Relaxed structures from a DFT study of CH3CCH adsorbed on Mo(111)

They can include metastable forms and reference structures, such as a clean host or a free molecule. Learned potentials proposed many of the starting structures, and made any amorphous part.

A slab (C3H4Mo84), relaxed in rev-vdW-DF2 with the first 42 atoms held:
91
Lattice="11.7814 0 0 -5.8907 10.203 0 0 0 25" pbc="T T F"
Mo 9.257 0.486 6
Mo 1.683 1.943 6
Mo 5.891 3.401 6
Mo -1.683 4.859 6
Mo 2.525 6.316 6
Mo 6.732 7.774 6
Mo -0.841 9.231 6
Mo 6.732 0.972 6.909
Mo -0.841 2.429 6.909
Mo 3.366 3.887 6.909
Mo 7.574 5.344 6.909
Mo 0 6.802 6.909
Mo 4.208 8.26 6.909
Mo -3.366 9.717 6.909
Mo 0 0 7.818
Mo 4.208 1.458 7.818
Mo 8.415 2.915 7.818
Mo 0.842 4.373 7.818
Mo 5.049 5.83 7.818
Mo -2.525 7.288 7.818
Mo 1.683 8.745 7.818
Mo 9.257 0.486 8.727
Mo 1.683 1.943 8.727
Mo 5.891 3.401 8.727
Mo -1.683 4.859 8.727
Mo 2.525 6.316 8.727
Mo 6.732 7.774 8.727
Mo -0.841 9.231 8.727
Mo 6.732 0.972 9.636
Mo -0.841 2.429 9.636
Mo 3.366 3.887 9.636
Mo 7.574 5.344 9.636
Mo 0 6.802 9.636
Mo 4.208 8.26 9.636
Mo -3.366 9.717 9.636
Mo 0 0 10.545
Mo 4.208 1.458 10.545
Mo 8.415 2.915 10.545
Mo 0.842 4.373 10.545
Mo 5.049 5.83 10.545
Mo -2.525 7.288 10.545
Mo 1.683 8.745 10.545
Mo 9.258 0.486 11.476
Mo 1.677 1.939 11.459
Mo 5.897 3.396 11.464
Mo -1.683 4.853 11.469
Mo 2.525 6.321 11.464
Mo 6.732 7.774 11.464
Mo -0.842 9.232 11.464
Mo 6.736 0.965 12.408
Mo -0.847 2.421 12.411
Mo 3.362 3.88 12.389
Mo 7.573 5.334 12.397
Mo -0.005 6.796 12.391
Mo 4.207 8.26 12.4
Mo -3.36 9.71 12.392
Mo 11.775 0.002 13.293
Mo 4.194 1.456 13.287
Mo 8.418 2.899 13.301
Mo 0.837 4.374 13.284
Mo 5.047 5.822 13.279
Mo -2.531 7.286 13.29
Mo 1.679 8.756 13.301
Mo 1.675 1.923 14.268
Mo 5.877 3.414 14.274
Mo -1.703 4.873 14.286
Mo 2.501 6.31 14.283
Mo 6.748 7.78 14.281
Mo -0.84 9.215 14.282
Mo 9.279 0.435 14.352
Mo 3.351 3.88 15.009
Mo 7.561 5.349 15.028
Mo -0.005 6.796 15.028
Mo 4.236 8.17 15.017
Mo -3.367 9.701 15.032
Mo 6.638 0.999 15.05
Mo -0.798 2.498 15.057
Mo 5.036 5.811 15.749
Mo 4.166 1.476 15.757
Mo 8.415 2.885 15.765
Mo 0.847 4.395 15.757
Mo -2.528 7.278 15.75
Mo 1.702 8.707 15.763
Mo 5.908 10.11 15.773
C 8.401 0.709 16.393
C 9.79 1.212 16.489
H 8.137 0.077 17.296
H -0.165 0.891 17.778
C 10.494 0.872 17.812
H 4.277 10.111 18.242
H 10.28 1.672 18.541

A slab (C3H4Mo84), relaxed in rev-vdW-DF2 with the first 42 atoms held:
91
Lattice="11.7814 0 0 -5.8907 10.203 0 0 0 25" pbc="T T F"
Mo 9.257 0.486 6
Mo 1.683 1.943 6
Mo 5.891 3.401 6
Mo -1.683 4.859 6
Mo 2.525 6.316 6
Mo 6.732 7.774 6
Mo -0.841 9.231 6
Mo 6.732 0.972 6.909
Mo -0.841 2.429 6.909
Mo 3.366 3.887 6.909
Mo 7.574 5.344 6.909
Mo 0 6.802 6.909
Mo 4.208 8.26 6.909
Mo -3.366 9.717 6.909
Mo 0 0 7.818
Mo 4.208 1.458 7.818
Mo 8.415 2.915 7.818
Mo 0.842 4.373 7.818
Mo 5.049 5.83 7.818
Mo -2.525 7.288 7.818
Mo 1.683 8.745 7.818
Mo 9.257 0.486 8.727
Mo 1.683 1.943 8.727
Mo 5.891 3.401 8.727
Mo -1.683 4.859 8.727
Mo 2.525 6.316 8.727
Mo 6.732 7.774 8.727
Mo -0.841 9.231 8.727
Mo 6.732 0.972 9.636
Mo -0.841 2.429 9.636
Mo 3.366 3.887 9.636
Mo 7.574 5.344 9.636
Mo 0 6.802 9.636
Mo 4.208 8.26 9.636
Mo -3.366 9.717 9.636
Mo 0 0 10.545
Mo 4.208 1.458 10.545
Mo 8.415 2.915 10.545
Mo 0.842 4.373 10.545
Mo 5.049 5.83 10.545
Mo -2.525 7.288 10.545
Mo 1.683 8.745 10.545
Mo 9.254 0.488 11.422
Mo 1.681 1.939 11.465
Mo 5.891 3.398 11.465
Mo -1.678 4.862 11.467
Mo 2.526 6.323 11.467
Mo 6.731 7.776 11.473
Mo -0.841 9.229 11.468
Mo 6.732 0.959 12.391
Mo -0.842 2.419 12.394
Mo 3.364 3.881 12.396
Mo 7.569 5.348 12.401
Mo 0.001 6.797 12.415
Mo 4.209 8.257 12.382
Mo -3.367 9.714 12.412
Mo 4.203 1.446 13.299
Mo 8.412 2.92 13.274
Mo 0.83 4.373 13.3
Mo 5.047 5.829 13.297
Mo -2.523 7.288 13.306
Mo 1.698 8.75 13.307
Mo 5.868 10.19 13.307
Mo 9.242 0.516 14.201
Mo 1.683 1.935 14.277
Mo 5.894 3.398 14.281
Mo -1.704 4.855 14.284
Mo 2.497 6.321 14.28
Mo 6.743 7.798 14.292
Mo -0.849 9.215 14.282
Mo 6.665 0.965 15.035
Mo -0.802 2.461 15.038
Mo 3.357 3.881 15.016
Mo 7.571 5.342 15.029
Mo 0 6.812 15.049
Mo -3.383 9.72 15.048
Mo 4.234 8.159 15.088
Mo 8.418 2.843 15.73
Mo 11.6 0.004 15.779
Mo 4.17 1.448 15.763
Mo 0.856 4.376 15.76
Mo 5.061 5.761 15.767
Mo -2.519 7.276 15.757
Mo 1.817 8.852 15.778
C 9.227 0.566 16.359
C 3.779 9.482 16.862
H 8.967 1.326 17.176
C 3.872 9.2 18.354
H 4.28 8.198 18.547
H 2.881 9.257 18.842
H 4.522 9.934 18.866
